Relaxed structures from a DFT study of Ti on In's site at the inversion domain boundary of the type IDB* on (10-10) in InN (P63mc)

They can include metastable forms and reference structures, such as a clean host or a free molecule. Learned potentials proposed many of the starting structures, and made any amorphous part.

A guest at one site (In143N144Ti, charge +1), relaxed in r2SCAN:
288
Lattice="10.6427 0 0 0 11.4441 0 0 0 36.9844" pbc="T T T"
In 3.548 0 0.965
In 7.095 0.002 0.969
In 10.642 0 0.965
N 0 3.551 0.985
N 3.548 3.551 0.985
N 7.095 3.55 1.002
In 0 5.722 0.972
In 3.547 5.722 0.972
In 7.095 5.722 0.979
N -0.001 9.273 0.977
N 3.548 9.273 0.977
N 7.095 9.273 0.982
N 1.774 0.686 1.999
N 5.32 0.69 2.001
N 8.87 0.69 2.001
In 1.774 2.857 1.995
In 5.314 2.86 2.01
In 8.875 2.86 2.01
N 1.774 6.41 2.008
N 5.318 6.407 2.012
N 8.872 6.407 2.012
In 1.774 8.58 1.988
In 5.319 8.578 1.992
In 8.871 8.578 1.992
In 1.774 5.724 4.047
In 1.774 11.428 4.033
In 5.322 11.436 4.036
In 8.868 11.436 4.036
N 5.303 3.545 4.085
N 8.887 3.545 4.085
N 1.774 3.553 4.056
In 5.318 5.72 4.055
In 8.872 5.72 4.055
N 1.774 9.257 4.052
N 5.314 9.264 4.052
N 8.876 9.264 4.052
N 0.002 0.689 5.057
N 3.545 0.689 5.057
N 7.095 0.679 5.067
In 0.024 2.847 5.078
In 3.523 2.847 5.078
In 7.095 2.844 5.061
N 0.003 6.385 5.104
N 3.544 6.385 5.104
N 7.095 6.408 5.074
In 0.002 8.562 5.066
In 3.546 8.562 5.066
In 7.095 8.575 5.053
In 3.566 0.018 7.097
In 10.625 0.018 7.097
N 7.095 3.564 7.112
In 7.095 5.734 7.124
N 0.009 9.308 7.113
N 3.538 9.308 7.113
N 7.095 9.272 7.111
In 7.095 11.439 7.117
N 0.16 3.469 7.222
N 3.387 3.469 7.222
In 0.026 5.689 7.152
In 3.521 5.689 7.152
N 1.774 0.86 8.03
N 5.322 0.692 8.102
N 8.868 0.692 8.102
Ti 1.774 2.807 8.126
In 5.312 2.893 8.107
In 8.878 2.893 8.107
N 1.774 6.416 8.127
N 5.305 6.379 8.114
N 8.885 6.379 8.114
In 1.774 8.607 8.103
In 5.313 8.603 8.1
In 8.877 8.603 8.1
N 1.774 2.987 10.065
In 1.774 0.721 10.23
In 5.331 0.679 10.266
In 8.86 0.679 10.266
N 5.322 2.887 10.256
N 8.869 2.887 10.256
In 1.774 6.413 10.284
In 5.32 6.403 10.28
In 8.871 6.403 10.28
N 1.774 8.62 10.258
N 5.316 8.609 10.257
N 8.874 8.61 10.257
N 0.022 0.035 11.228
N 3.526 0.035 11.228
In 3.549 3.576 11.226
In 10.641 3.576 11.226
In 0.004 9.298 11.247
In 3.544 9.298 11.247
N 7.095 -0.001 11.263
In 7.095 3.569 11.253
N 0.005 5.728 11.27
N 3.543 5.728 11.27
N 7.095 5.731 11.27
In 7.095 9.276 11.252
In 0.007 0.712 13.307
In 3.541 0.712 13.307
In 7.096 0.711 13.318
N 0.016 2.88 13.267
N 3.533 2.88 13.267
N 7.095 2.877 13.298
In 0.001 6.44 13.324
In 3.548 6.44 13.324
In 7.096 6.433 13.327
N 0.001 8.61 13.295
N 3.548 8.61 13.295
N 7.095 8.6 13.304
N 1.774 0.016 14.319
N 5.315 0.017 14.314
N 8.877 0.017 14.314
In 1.774 3.573 14.326
In 5.314 3.564 14.317
In 8.877 3.564 14.317
N 1.774 5.742 14.33
N 5.318 5.735 14.328
N 8.873 5.735 14.328
In 1.774 9.288 14.333
In 5.321 9.288 14.332
In 8.87 9.288 14.332
In 1.774 0.703 16.381
In 5.319 0.703 16.378
In 8.872 0.702 16.378
N 1.774 2.874 16.364
N 5.317 2.873 16.36
N 8.874 2.873 16.36
In 1.774 6.426 16.389
In 5.321 6.424 16.386
In 8.87 6.424 16.386
N 1.774 8.597 16.374
N 5.321 8.595 16.373
N 8.87 8.595 16.373
N 0.001 0.011 17.396
N 3.547 0.011 17.396
N 7.096 0.011 17.39
In 0.001 3.561 17.403
In 3.547 3.561 17.403
In 7.096 3.559 17.394
N 0.001 5.732 17.402
N 3.548 5.732 17.402
N 7.096 5.73 17.398
In 0 9.283 17.407
In 3.548 9.283 17.407
In 7.096 9.283 17.405
N 0.001 2.868 19.444
N 3.548 2.868 19.444
N 7.096 2.868 19.438
N 0 8.59 19.449
N 3.548 8.59 19.449
N 7.096 8.59 19.447
In 0 0.697 19.454
In 3.548 0.697 19.454
In 7.096 0.697 19.45
In 0 6.419 19.458
In 3.548 6.419 19.458
In 7.096 6.418 19.455
N 1.774 0.006 20.473
N 5.323 0.006 20.471
N 8.868 0.006 20.471
In 1.774 3.557 20.477
In 5.323 3.557 20.474
In 8.868 3.557 20.474
N 1.774 5.728 20.476
N 5.322 5.727 20.475
N 8.869 5.727 20.475
In 1.774 9.279 20.479
In 5.322 9.279 20.478
In 8.869 9.279 20.478
In 1.774 0.693 22.53
In 5.322 0.693 22.528
In 8.869 0.693 22.528
N 1.774 2.864 22.522
N 5.322 2.865 22.52
N 8.869 2.865 22.52
In 1.774 6.415 22.532
In 5.322 6.414 22.531
In 8.869 6.414 22.531
N 1.774 8.586 22.524
N 5.322 8.586 22.523
N 8.869 8.586 22.523
N 0 0.005 23.549
N 3.548 0.005 23.549
N 7.095 0.005 23.549
In 0 3.558 23.544
In 3.548 3.558 23.544
In 7.095 3.558 23.544
In 0 9.281 23.546
In 3.548 9.281 23.546
In 7.095 9.281 23.546
N 0 5.726 23.551
N 3.548 5.726 23.551
N 7.095 5.726 23.551
In 0 0.69 25.609
In 3.548 0.69 25.609
In 7.095 0.69 25.609
N 0 2.856 25.594
N 3.548 2.856 25.594
N 7.095 2.856 25.594
In 0 6.412 25.611
In 3.548 6.412 25.611
In 7.095 6.412 25.611
N 0 8.577 25.594
N 3.548 8.577 25.594
N 7.095 8.577 25.594
N 1.774 0.015 26.601
N 5.322 0.015 26.602
N 8.869 0.015 26.602
In 1.774 3.53 26.598
In 5.322 3.53 26.598
In 8.869 3.53 26.598
N 1.774 5.737 26.603
N 5.322 5.737 26.603
N 8.869 5.737 26.603
In 1.774 9.252 26.597
In 5.322 9.252 26.597
In 8.869 9.252 26.597
In 1.774 0.035 28.763
In 5.321 0.035 28.763
In 8.869 0.035 28.763
N 1.774 3.549 28.761
N 5.321 3.55 28.761
N 8.869 3.55 28.761
In 1.774 5.757 28.765
In 5.321 5.757 28.765
In 8.869 5.757 28.765
N 1.774 9.272 28.76
N 5.321 9.272 28.76
N 8.869 9.272 28.76
N 0 0.71 29.768
N 3.548 0.71 29.768
N 7.095 0.71 29.768
In 0 2.875 29.753
In 3.548 2.875 29.753
In 7.095 2.875 29.752
N 0 6.431 29.77
N 3.548 6.431 29.77
N 7.095 6.431 29.77
In 0 8.597 29.75
In 3.548 8.597 29.75
In 7.095 8.597 29.75
In 0 0.006 31.815
In 3.548 0.006 31.815
In 7.095 0.006 31.815
N -0.001 3.559 31.816
N 3.549 3.559 31.816
N 7.095 3.56 31.815
In -0.001 5.727 31.817
In 3.548 5.727 31.817
In 7.095 5.727 31.817
N -0.001 9.282 31.812
N 3.548 9.282 31.812
N 7.095 9.282 31.812
N 1.774 0.699 32.837
N 5.322 0.7 32.838
N 8.869 0.7 32.838
In 1.774 2.871 32.833
In 5.322 2.871 32.835
In 8.868 2.871 32.835
N 1.774 6.421 32.84
N 5.322 6.421 32.842
N 8.868 6.421 32.842
In 1.774 8.593 32.829
In 5.322 8.593 32.83
In 8.868 8.593 32.83
In 1.774 0.005 34.88
In 5.322 0.006 34.881
In 8.868 0.006 34.881
N 1.774 3.556 34.892
N 5.324 3.557 34.895
N 8.866 3.556 34.895
In 1.774 5.727 34.883
In 5.322 5.727 34.885
In 8.868 5.727 34.885
N 1.774 9.279 34.887
N 5.322 9.279 34.888
N 8.868 9.279 34.888
N 0 0.695 35.911
N 3.547 0.695 35.911
N 7.095 0.696 35.915
In -0.001 2.865 35.908
In 3.548 2.865 35.908
In 7.095 2.867 35.919
N 0 6.416 35.916
N 3.547 6.416 35.916
N 7.095 6.415 35.922
In 0 8.587 35.903
In 3.548 8.587 35.903
In 7.095 8.587 35.907

A guest at one site (In143N144Ti, charge +1), relaxed in r2SCAN:
288
Lattice="10.6427 0 0 0 11.4441 0 0 0 36.9844" pbc="T T T"
In 0 0.012 0.978
In 3.541 0.018 0.986
In 7.103 0.018 0.986
N 0 3.567 0.975
N 3.544 3.566 0.981
N 7.099 3.566 0.981
In 0 5.739 0.966
In 3.547 5.738 0.969
In 7.096 5.738 0.969
N 0 9.287 0.98
N 3.544 9.292 0.983
N 7.099 9.292 0.983
N 1.76 0.705 2.037
N 5.322 0.706 2.009
N 8.883 0.705 2.037
In 1.77 2.878 1.993
In 5.322 2.876 1.989
In 8.874 2.878 1.993
N 1.772 6.425 2.005
N 5.322 6.43 1.997
N 8.871 6.425 2.005
In 1.773 8.595 1.994
In 5.322 8.6 1.991
In 8.871 8.595 1.994
In 5.322 0.015 4.048
N 5.322 3.572 4.045
In 1.767 5.738 4.046
In 5.322 5.743 4.038
In 8.877 5.738 4.046
In 1.774 0.012 4.074
In 8.869 0.012 4.074
N 1.758 3.555 4.056
N 8.885 3.555 4.056
N 1.773 9.294 4.054
N 5.322 9.289 4.051
N 8.87 9.294 4.055
N 3.546 0.715 5.074
N 7.097 0.715 5.074
In 0 2.855 5.076
In 3.55 2.881 5.052
In 7.094 2.881 5.052
N 3.544 6.421 5.067
N 7.099 6.421 5.067
N 0 6.456 5.076
In 0 8.617 5.059
In 3.55 8.587 5.058
In 7.094 8.587 5.058
N 0 0.638 5.258
Ti 0 0.005 7.119
In 3.535 0.023 7.112
In 7.108 0.023 7.112
N 0 3.592 7.104
N 3.533 3.564 7.113
N 7.11 3.564 7.113
In 3.539 5.742 7.121
In 7.104 5.742 7.121
In 0 5.752 7.118
N 3.547 9.311 7.109
N 7.097 9.311 7.109
N 0 9.491 7.107
N 1.613 0.618 8.021
N 9.03 0.618 8.021
N 5.322 0.698 8.099
In 1.756 2.889 8.091
In 5.322 2.911 8.106
In 8.888 2.889 8.091
N 5.322 6.409 8.101
N 1.765 6.459 8.092
N 8.878 6.459 8.092
In 5.322 8.62 8.108
In 1.77 8.663 8.107
In 8.874 8.663 8.107
In 1.755 0.647 10.248
In 8.888 0.647 10.248
N 1.773 2.84 10.232
N 8.87 2.84 10.232
In 5.322 0.675 10.267
N 5.321 2.879 10.257
In 1.771 6.41 10.26
In 5.322 6.383 10.268
In 8.873 6.41 10.26
N 1.767 8.617 10.256
N 5.322 8.59 10.261
N 8.876 8.617 10.256
In 0 3.539 11.238
In 3.54 3.545 11.244
In 7.103 3.545 11.244
N 0 5.705 11.246
N 3.537 11.435 11.232
N 7.106 11.435 11.232
N 3.537 5.71 11.25
N 7.106 5.71 11.25
In 0 9.27 11.274
In 3.55 9.269 11.256
In 7.093 9.269 11.256
N 0 11.432 11.263
In 0 0.695 13.321
In 3.542 0.69 13.305
In 7.101 0.69 13.304
N 0 2.862 13.288
N 3.544 2.857 13.291
N 7.099 2.857 13.291
In 0 6.403 13.314
In 3.546 6.41 13.313
In 7.097 6.41 13.313
N 0 8.571 13.31
N 3.546 8.579 13.3
N 7.097 8.579 13.3
In 1.774 3.545 14.329
In 5.321 3.543 14.321
In 8.869 3.545 14.329
N 1.774 5.715 14.325
N 5.321 5.715 14.319
N 8.869 5.715 14.325
In 1.774 9.264 14.336
In 5.321 9.266 14.33
In 8.868 9.264 14.336
N 1.774 11.437 14.321
N 5.321 11.439 14.306
N 8.869 11.437 14.321
In 1.775 0.683 16.382
In 5.321 0.683 16.372
In 8.868 0.683 16.382
N 1.773 2.854 16.371
N 5.321 2.854 16.365
N 8.87 2.854 16.37
In 1.774 6.405 16.384
In 5.321 6.405 16.379
In 8.869 6.405 16.384
N 1.774 8.576 16.378
N 5.321 8.576 16.372
N 8.868 8.576 16.378
In 0 3.543 17.405
In 3.549 3.543 17.402
In 7.094 3.543 17.402
N 0 5.714 17.4
N 3.549 5.714 17.398
N 7.094 5.714 17.398
In 0 9.266 17.408
In 3.549 9.265 17.407
In 7.094 9.266 17.407
N 0 11.437 17.398
N 3.55 11.437 17.395
N 7.092 11.437 17.395
N 0 2.854 19.448
N 3.548 2.854 19.446
N 7.095 2.854 19.446
N 3.548 8.576 19.45
N 7.094 8.576 19.45
In 0 0.683 19.454
In 3.549 0.683 19.452
In 7.094 0.683 19.452
In 0 6.405 19.456
In 3.548 6.405 19.454
In 7.095 6.405 19.454
N 0 8.576 19.451
In 1.774 3.545 20.477
In 5.321 3.545 20.477
In 8.868 3.545 20.477
N 1.774 5.716 20.475
N 5.321 5.716 20.475
N 8.868 5.716 20.475
In 1.774 9.267 20.479
In 5.321 9.267 20.479
In 8.868 9.267 20.479
N 1.775 11.438 20.474
N 5.321 11.438 20.474
N 8.868 11.438 20.474
In 1.774 0.685 22.529
In 5.321 0.685 22.529
In 8.868 0.685 22.529
N 1.774 2.856 22.524
N 5.321 2.856 22.524
N 8.869 2.856 22.524
In 1.774 6.407 22.529
In 5.321 6.406 22.529
In 8.869 6.407 22.529
N 1.774 8.578 22.526
N 5.321 8.578 22.526
N 8.869 8.578 22.526
In 0 3.552 23.545
In 3.547 3.552 23.545
In 7.095 3.552 23.545
In 0 9.274 23.546
In 3.547 9.274 23.546
In 7.095 9.274 23.546
N 0 5.72 23.551
N 3.547 5.72 23.551
N 7.095 5.72 23.551
N 0 11.443 23.551
N 3.547 11.442 23.551
N 7.095 11.442 23.551
In 0 0.688 25.609
In 3.547 0.688 25.609
In 7.095 0.688 25.609
N 0 2.853 25.596
N 3.547 2.853 25.596
N 7.095 2.853 25.596
In 0 6.41 25.609
In 3.547 6.41 25.609
In 7.095 6.41 25.609
N 0 8.575 25.597
N 3.547 8.575 25.597
N 7.095 8.575 25.597
N 1.774 0.015 26.604
N 5.321 0.015 26.604
N 8.869 0.015 26.604
In 1.774 3.529 26.597
In 5.321 3.529 26.597
In 8.869 3.529 26.597
N 1.774 5.736 26.602
N 5.321 5.736 26.602
N 8.869 5.736 26.602
In 1.774 9.252 26.599
In 5.321 9.252 26.599
In 8.869 9.252 26.599
In 1.774 0.038 28.765
In 5.321 0.038 28.765
In 8.868 0.038 28.765
N 1.774 3.553 28.761
N 5.321 3.553 28.761
N 8.868 3.553 28.761
In 1.774 5.76 28.762
In 5.321 5.76 28.762
In 8.869 5.76 28.762
N 1.774 9.275 28.763
N 5.321 9.275 28.762
N 8.869 9.275 28.763
N 0 0.714 29.77
N 3.548 0.713 29.772
N 7.095 0.713 29.772
In 0 2.879 29.751
In 3.548 2.879 29.751
In 7.095 2.879 29.751
N 0 6.436 29.767
N 3.548 6.436 29.768
N 7.095 6.436 29.768
In 0 8.601 29.752
In 3.548 8.602 29.753
In 7.095 8.602 29.753
In 0 0.013 31.817
In 3.549 0.013 31.819
In 7.094 0.013 31.819
N 0 3.567 31.813
N 3.549 3.567 31.814
N 7.094 3.567 31.814
In 0 5.735 31.814
In 3.548 5.735 31.815
In 7.095 5.735 31.815
N 0 9.289 31.814
N 3.548 9.289 31.815
N 7.094 9.289 31.815
N 1.774 0.708 32.843
N 5.321 0.707 32.849
N 8.869 0.708 32.843
In 1.774 2.879 32.83
In 5.321 2.879 32.833
In 8.869 2.879 32.83
N 1.774 6.43 32.837
N 5.321 6.43 32.84
N 8.869 6.43 32.837
In 1.774 8.602 32.831
In 5.321 8.602 32.834
In 8.869 8.602 32.831
In 1.774 0.017 34.886
In 5.321 0.018 34.895
In 8.869 0.017 34.886
N 1.774 3.568 34.887
N 5.322 3.568 34.892
N 8.869 3.568 34.887
In 1.774 5.739 34.88
In 5.321 5.739 34.883
In 8.869 5.739 34.88
N 1.774 9.291 34.889
N 5.321 9.292 34.893
N 8.869 9.291 34.889
N 0 0.706 35.923
N 3.543 0.707 35.928
N 7.1 0.707 35.928
In 0 2.878 35.902
In 3.546 2.878 35.906
In 7.097 2.878 35.906
N 0 6.429 35.911
N 3.547 6.43 35.914
N 7.096 6.43 35.914
In 0 8.6 35.904
In 3.547 8.601 35.907
In 7.096 8.601 35.907

A guest at one site (In143N144Ti, charge +1), relaxed in r2SCAN:
288
Lattice="10.6427 0 0 0 11.4441 0 0 0 36.9844" pbc="T T T"
In 3.545 0.001 0.97
In 7.097 0.001 0.97
N 0 3.564 0.979
N 3.531 3.555 1.01
N 7.111 3.555 1.01
In 0 5.735 0.965
In 3.545 5.73 0.973
In 7.097 5.73 0.973
N 0 9.269 0.977
N 3.542 9.274 0.979
N 7.1 9.274 0.979
In 0 11.439 0.962
N 1.767 0.697 2
N 5.321 0.689 1.997
N 8.875 0.697 2
In 1.75 2.858 2.002
In 5.321 2.856 1.994
In 8.892 2.858 2.002
N 1.77 6.404 2.016
N 5.321 6.416 1.996
N 8.871 6.404 2.016
In 1.771 8.585 1.999
In 5.321 8.586 1.987
In 8.871 8.585 1.999
In 1.771 0.033 4.043
In 8.871 0.033 4.043
N 5.321 3.554 4.048
In 5.321 5.731 4.038
N 1.762 9.311 4.048
N 5.321 9.27 4.045
N 8.88 9.31 4.048
In 5.321 11.442 4.039
N 1.616 3.484 4.136
N 9.026 3.484 4.136
In 1.755 5.708 4.052
In 8.887 5.708 4.052
In 3.539 8.58 5.049
In 7.103 8.58 5.049
N 3.546 0.7 5.06
N 7.096 0.7 5.06
N 0 0.906 5.057
Ti 0 2.854 5.052
In 3.537 2.858 5.062
In 7.105 2.858 5.062
N 0 6.426 5.064
N 3.533 6.401 5.053
N 7.109 6.401 5.053
In 0 8.585 5.054
N 0 3.494 6.906
In 0 0.036 7.114
In 3.55 0 7.118
In 7.092 0.001 7.118
N 3.547 3.576 7.091
N 7.095 3.576 7.091
In 0 5.712 7.1
In 3.549 5.741 7.123
In 7.093 5.741 7.123
N 0 9.32 7.085
N 3.543 9.28 7.096
N 7.099 9.28 7.096
N 1.774 0.694 8.09
N 5.321 0.686 8.099
N 8.868 0.694 8.09
In 1.773 2.889 8.067
In 5.321 2.894 8.098
In 8.869 2.889 8.067
N 1.757 6.391 8.099
N 5.321 6.413 8.105
N 8.885 6.391 8.099
In 1.765 8.613 8.098
In 5.321 8.62 8.105
In 8.877 8.614 8.098
N 1.762 2.895 10.219
N 5.321 2.881 10.248
N 8.88 2.895 10.219
N 1.771 8.6 10.248
N 8.87 8.6 10.248
In 1.771 0.683 10.262
In 5.321 0.673 10.269
In 8.871 0.683 10.262
In 1.77 6.395 10.272
In 5.321 6.401 10.275
In 8.872 6.395 10.272
N 5.321 8.607 10.257
In 3.543 3.557 11.24
In 7.099 3.557 11.24
N 0 0.002 11.254
N 3.541 0.002 11.254
N 7.101 0.002 11.254
In 0 3.56 11.251
N 0 5.721 11.266
N 3.545 5.72 11.259
N 7.097 5.72 11.259
In 0 9.279 11.251
In 3.544 9.279 11.251
In 7.098 9.279 11.251
In 0 0.698 13.317
In 3.545 0.7 13.316
In 7.096 0.7 13.316
N 0 2.866 13.295
N 3.543 2.868 13.289
N 7.099 2.868 13.289
In 0 6.425 13.323
In 3.546 6.422 13.319
In 7.096 6.422 13.319
N 0 8.593 13.3
N 3.546 8.59 13.3
N 7.096 8.59 13.3
N 1.773 0.004 14.327
N 5.321 0.005 14.323
N 8.869 0.004 14.327
In 1.773 3.555 14.329
In 5.321 3.554 14.321
In 8.869 3.555 14.329
N 1.773 5.726 14.329
N 5.321 5.725 14.325
N 8.868 5.726 14.329
In 1.773 9.277 14.333
In 5.321 9.276 14.33
In 8.868 9.277 14.333
In 1.773 0.693 16.384
In 5.321 0.693 16.381
In 8.869 0.693 16.384
N 1.773 2.864 16.373
N 5.321 2.864 16.367
N 8.869 2.864 16.373
In 1.774 6.415 16.386
In 5.321 6.415 16.383
In 8.868 6.415 16.386
N 1.773 8.586 16.377
N 5.321 8.586 16.374
N 8.869 8.586 16.377
N 0 0.002 17.402
N 3.548 0.002 17.401
N 7.094 0.002 17.401
In 0 3.553 17.406
In 3.548 3.553 17.403
In 7.094 3.553 17.403
N 0 5.724 17.404
N 3.548 5.724 17.403
N 7.094 5.723 17.403
In 0 9.275 17.408
In 3.548 9.275 17.406
In 7.094 9.275 17.406
N 3.548 2.862 19.449
N 7.094 2.862 19.449
In 0 0.691 19.457
In 3.547 0.691 19.456
In 7.094 0.691 19.456
N 0 2.862 19.451
In 0 6.413 19.458
In 3.547 6.413 19.457
In 7.094 6.413 19.457
N 0 8.584 19.453
N 3.547 8.584 19.452
N 7.094 8.584 19.452
N 1.774 0.002 20.478
N 5.321 0.002 20.478
N 8.868 0.002 20.478
In 1.774 3.553 20.478
In 5.321 3.553 20.478
In 8.868 3.553 20.478
N 1.774 5.723 20.479
N 5.321 5.723 20.479
N 8.868 5.723 20.479
In 1.774 9.275 20.479
In 5.321 9.275 20.479
In 8.868 9.275 20.479
In 1.773 0.691 22.531
In 5.321 0.691 22.531
In 8.868 0.691 22.531
N 1.773 2.863 22.527
N 5.321 2.863 22.527
N 8.868 2.863 22.527
In 1.773 6.413 22.531
In 5.321 6.413 22.531
In 8.868 6.413 22.531
N 1.773 8.585 22.528
N 5.321 8.585 22.528
N 8.868 8.585 22.528
In 0 3.558 23.547
In 3.547 3.558 23.546
In 7.095 3.558 23.546
In 0 9.28 23.546
In 3.547 9.28 23.546
In 7.095 9.28 23.546
N 0 0.004 23.554
N 3.547 0.004 23.554
N 7.095 0.004 23.554
N 0 5.726 23.555
N 3.547 5.726 23.554
N 7.095 5.726 23.554
In 0 0.692 25.61
In 3.547 0.692 25.61
In 7.095 0.692 25.61
N 0 2.858 25.6
N 3.547 2.858 25.599
N 7.095 2.858 25.599
In 0 6.414 25.611
In 3.547 6.414 25.611
In 7.095 6.414 25.611
N 0 8.579 25.599
N 3.547 8.579 25.598
N 7.095 8.579 25.598
N 1.773 0.019 26.605
N 5.321 0.019 26.605
N 8.868 0.019 26.605
In 1.774 3.533 26.6
In 5.321 3.533 26.599
In 8.868 3.533 26.6
N 1.773 5.74 26.606
N 5.321 5.74 26.606
N 8.868 5.74 26.606
In 1.773 9.256 26.598
In 5.321 9.256 26.598
In 8.868 9.256 26.598
In 1.774 0.04 28.764
In 5.321 0.04 28.764
In 8.868 0.04 28.764
N 1.774 3.555 28.766
N 5.321 3.555 28.765
N 8.867 3.555 28.766
In 1.774 5.762 28.765
In 5.321 5.762 28.764
In 8.868 5.762 28.765
N 1.774 9.277 28.763
N 5.321 9.277 28.763
N 8.868 9.277 28.763
In 0 8.602 29.75
N 0 0.714 29.77
N 3.548 0.714 29.772
N 7.094 0.714 29.772
In 0 2.88 29.753
In 3.548 2.88 29.755
In 7.094 2.88 29.755
N 0 6.436 29.771
N 3.548 6.436 29.772
N 7.094 6.436 29.772
In 3.548 8.602 29.751
In 7.094 8.602 29.751
In 0 0.01 31.814
In 3.549 0.01 31.816
In 7.093 0.01 31.816
N 0 3.564 31.819
N 3.55 3.564 31.822
N 7.092 3.564 31.822
In 0 5.732 31.814
In 3.548 5.732 31.816
In 7.094 5.732 31.816
N 0 9.286 31.814
N 3.548 9.286 31.815
N 7.093 9.286 31.815
N 1.774 0.704 32.84
N 5.321 0.704 32.845
N 8.868 0.704 32.84
In 1.774 2.875 32.833
In 5.321 2.876 32.843
In 8.868 2.875 32.833
N 1.773 6.425 32.84
N 5.321 6.424 32.846
N 8.868 6.425 32.84
In 1.774 8.597 32.827
In 5.321 8.597 32.832
In 8.868 8.597 32.827
In 1.774 0.009 34.879
In 5.321 0.01 34.886
In 8.867 0.009 34.879
N 1.774 3.56 34.895
N 5.321 3.559 34.912
N 8.867 3.56 34.895
In 1.774 5.731 34.88
In 5.321 5.731 34.887
In 8.868 5.731 34.88
N 1.774 9.283 34.887
N 5.321 9.283 34.893
N 8.868 9.283 34.887
N 0 0.697 35.913
N 3.545 0.7 35.918
N 7.097 0.699 35.918
In 0 2.868 35.903
In 3.541 2.869 35.92
In 7.101 2.869 35.92
N 0 6.421 35.912
N 3.545 6.418 35.918
N 7.097 6.418 35.918
In 0 8.591 35.898
In 3.546 8.59 35.904
In 7.096 8.59 35.904
